Crystal record: InAlPo2 (I4/mcm)

This crystal was derived from TlAlPo2 (I4/mcm; itself a constructed crystal) by replacing Tl by In.

Structure relaxed by PBEsol in the program VASP. Relaxed separately: the machine-learned potential PET-MAD-S 1.6, r2SCAN (VASP) and the hybrid HSE06 (VASP).

Computing times, on virtual CPUs of a shared Intel Xeon server
Method | k-points | One run
PBEsol (VASP) | 5×5×5 | 3.3 min on 1 CPU
r2SCAN (VASP) | 5×5×5 | 2.4 min on 4 CPUs
r2SCAN0 (VASP) | 3×3×3 | 6.2 min on 16 CPUs
HSE06 (VASP) | 3×3×3 | 6.7 min on 16 CPUs
PET-MAD-S 1.6 | n/a | under 1 s on 1 CPU
One run is the wall time to compute the 8-atom cell from scratch, at fixed geometry with those k-points, plus any analysis of its bands, orbitals and charges, which differs between methods. Semilocal runs correct the energies, forces and stresses of HSE06 (VASP) for a coarse k-mesh, and a single run's time leaves them out.

data_InAlPo2
_symmetry_space_group_name_H-M 'I4/mcm'
_symmetry_Int_Tables_number 140
_cell_length_a 8.483
_cell_length_b 8.483
_cell_length_c 6.83
_cell_angle_alpha 90
_cell_angle_beta 90
_cell_angle_gamma 90
loop_
_atom_site_label
_atom_site_fract_x
_atom_site_fract_y
_atom_site_fract_z
Al1 0 0.5 0.25
In1 0 0 0.25
Po1 0.32 0.18 0

Al has 4 Po at 2.75 Å.

Formation energy (eV/atom): PBEsol gives −0.164, PET-MAD-S 1.6 gives −0.256, r2SCAN gives −0.274, HSE06 gives −0.312
Volume per atom (Å³): PBEsol gives 30.72, PET-MAD-S 1.6 gives 34.36, r2SCAN gives 33.28, HSE06 gives 32.72
Bulk modulus (GPa): PBEsol gives 29
Shear modulus (GPa): PBEsol gives 17
Debye temperature from elasticity (K): PBEsol gives 160

It has no band gap in PBEsol.

At 0 K, PBEsol finds it unstable, with imaginary vibration at the zone centre (down to 40i cm⁻¹).